Relaxed structures: Pm-3m HfIr3(110) on Im-3m W(110)

2 cells of HfIr3(110) on 6 of W(110), with [1-10] along [1-1-1]; the film is strained by −1.5% and −1.5% in the plane and +0.9% along its normal. The learned potential PET-MAD placed the film on the substrate, for up to three pairs of terminations. DFT then relaxed up to 6 Å on each side of the interface, with the rest of the substrate held and the rest of the film rigid, and the same atoms of each slab alone.

The strained slab of Pm-3m HfIr3(110) alone (10 Hf and 30 Ir atoms), relaxed in r2SCAN+rVV10:
40
Lattice="-5.4713 0 0 0 -7.7376 0 0 0 25.6" pbc="T T F"
Ir -5.467 -5.808 6.593
Ir -2.735 -5.808 6.593
Ir -5.467 -1.939 6.593
Ir -2.735 -1.939 6.593
Hf -4.101 -3.873 7.878
Ir -1.365 -3.873 7.899
Hf -4.101 -0.004 7.878
Ir -1.365 -0.004 7.899
Ir -2.729 -5.808 9.275
Ir -0.002 -5.807 9.275
Ir -2.729 -1.939 9.275
Ir -0.002 -1.939 9.275
Ir -4.101 -3.873 10.679
Hf -1.366 -3.873 10.7
Ir -4.101 -0.004 10.679
Hf -1.366 -0.004 10.7
Ir -5.468 -5.807 12.075
Ir -2.734 -5.808 12.078
Ir -5.468 -1.938 12.075
Ir -2.734 -1.94 12.078
Hf -4.102 -3.873 13.478
Ir -1.367 -3.873 13.477
Hf -4.102 -0.004 13.478
Ir -1.367 -0.004 13.477
Ir -5.46 -5.809 14.876
Ir -2.739 -5.808 14.874
Ir -5.46 -1.94 14.876
Ir -2.739 -1.94 14.874
Ir -4.1 -3.874 16.311
Hf -1.367 -3.873 16.255
Ir -4.1 -0.005 16.311
Hf -1.367 -0.004 16.255
Ir -2.727 -5.81 17.723
Ir 0 -5.811 17.716
Ir -2.727 -1.942 17.723
Ir 0 -1.942 17.716
Hf -4.103 -3.874 18.989
Ir -1.365 -3.875 18.977
Hf -4.103 -0.006 18.989
Ir -1.365 -0.007 18.977

The interface (10 Hf, 30 Ir and 36 W atoms), relaxed in r2SCAN+rVV10:
76
Lattice="-5.4713 0 0 0 -7.7376 0 0 0 40.32" pbc="T T F"
W -4.559 -6.445 7.241
W -1.823 -6.445 7.241
W -5.47 -3.866 7.241
W -2.735 -3.866 7.241
W -3.647 -1.287 7.241
W -0.911 -1.287 7.241
W -5.47 -7.736 9.393
W -2.734 -7.736 9.393
W -3.646 -5.157 9.393
W -0.911 -5.157 9.393
W -4.558 -2.578 9.393
W -1.823 -2.578 9.393
W -4.559 -6.448 11.621
W -1.824 -6.448 11.621
W -2.736 -3.869 11.621
W 0 -3.869 11.621
W -3.647 -1.29 11.621
W -0.912 -1.29 11.621
W -0.001 -0.01 13.841
W -3.652 -5.15 13.863
W -0.914 -5.149 13.852
W -4.561 -2.59 13.861
W -1.826 -2.591 13.863
W -2.735 -0.006 13.853
W -4.57 -6.429 16.044
W -1.809 -6.448 16.041
W -2.746 -3.865 16.148
W -3.65 -1.313 16.073
W -0.895 -1.325 16.092
W -0.024 -3.859 16.161
W -2.674 -7.716 18.115
W -5.394 -0.003 18.242
W -3.745 -5.239 18.268
W -1.042 -5.219 18.388
W -4.537 -2.558 18.445
W -1.838 -2.535 18.431
Ir -0.326 -4.037 20.452
Ir -0.58 -0.231 20.565
Hf -3.073 -4.079 20.734
Hf -3.313 -0.235 20.715
Ir -1.785 -2.158 21.933
Ir -4.587 -6.009 21.952
Ir -1.783 -6.046 21.962
Ir -4.578 -2.144 21.977
Ir -3.191 -4.086 23.401
Hf -0.462 -4.09 23.399
Ir -3.17 -0.217 23.393
Hf -0.43 -0.217 23.452
Ir -4.557 -6.013 24.785
Ir -1.815 -6.021 24.781
Ir -4.555 -2.154 24.79
Ir -1.816 -2.151 24.786
Hf -3.187 -4.087 26.193
Ir -0.451 -4.086 26.192
Hf -3.187 -0.218 26.193
Ir -0.451 -0.217 26.192
Ir -4.554 -6.022 27.595
Ir -1.817 -6.021 27.592
Ir -4.554 -2.153 27.595
Ir -1.817 -2.152 27.592
Ir -3.186 -4.087 28.981
Hf -0.452 -4.086 28.987
Ir -3.186 -0.218 28.981
Hf -0.452 -0.217 28.987
Ir -4.548 -6.023 30.383
Ir -1.821 -6.021 30.385
Ir -4.548 -2.154 30.383
Ir -1.821 -2.152 30.385
Hf -3.186 -4.086 31.773
Ir -0.45 -4.087 31.836
Hf -3.186 -0.217 31.773
Ir -0.45 -0.218 31.836
Ir -4.559 -6.021 33.058
Ir -1.804 -6.024 33.057
Ir -4.559 -2.152 33.058
Ir -1.804 -2.156 33.057

The strained slab of Pm-3m HfIr3(110) alone (10 Hf and 30 Ir atoms), relaxed in r2SCAN+rVV10:
40
Lattice="-5.4713 0 0 0 -7.7376 0 0 0 25.6" pbc="T T F"
Hf -3.191 -4.115 6.61
Hf -3.191 -0.246 6.61
Ir -0.456 -4.115 6.651
Ir -0.456 -0.246 6.651
Ir -4.574 -6.049 7.872
Ir -1.809 -6.049 7.872
Ir -4.574 -2.18 7.872
Ir -1.809 -2.18 7.872
Ir -3.191 -4.115 9.276
Ir -3.191 -0.246 9.276
Hf -0.455 -4.115 9.359
Hf -0.455 -0.246 9.359
Ir -4.557 -6.049 10.726
Ir -1.826 -6.049 10.726
Ir -4.557 -2.18 10.726
Ir -1.826 -2.18 10.726
Hf -3.192 -4.115 12.125
Ir -0.456 -4.114 12.124
Hf -3.192 -0.246 12.125
Ir -0.456 -0.246 12.124
Ir -4.559 -6.05 13.527
Ir -1.822 -6.049 13.524
Ir -4.559 -2.181 13.527
Ir -1.822 -2.18 13.524
Ir -3.191 -4.115 14.913
Hf -0.457 -4.114 14.919
Ir -3.191 -0.246 14.913
Hf -0.457 -0.245 14.919
Ir -4.553 -6.051 16.315
Ir -1.826 -6.049 16.317
Ir -4.553 -2.182 16.315
Ir -1.826 -2.18 16.317
Hf -3.191 -4.114 17.705
Hf -3.191 -0.245 17.705
Ir -0.455 -4.115 17.768
Ir -0.455 -0.246 17.768
Ir -1.809 -6.053 18.989
Ir -4.564 -6.049 18.99
Ir -4.564 -2.181 18.99
Ir -1.809 -2.184 18.989
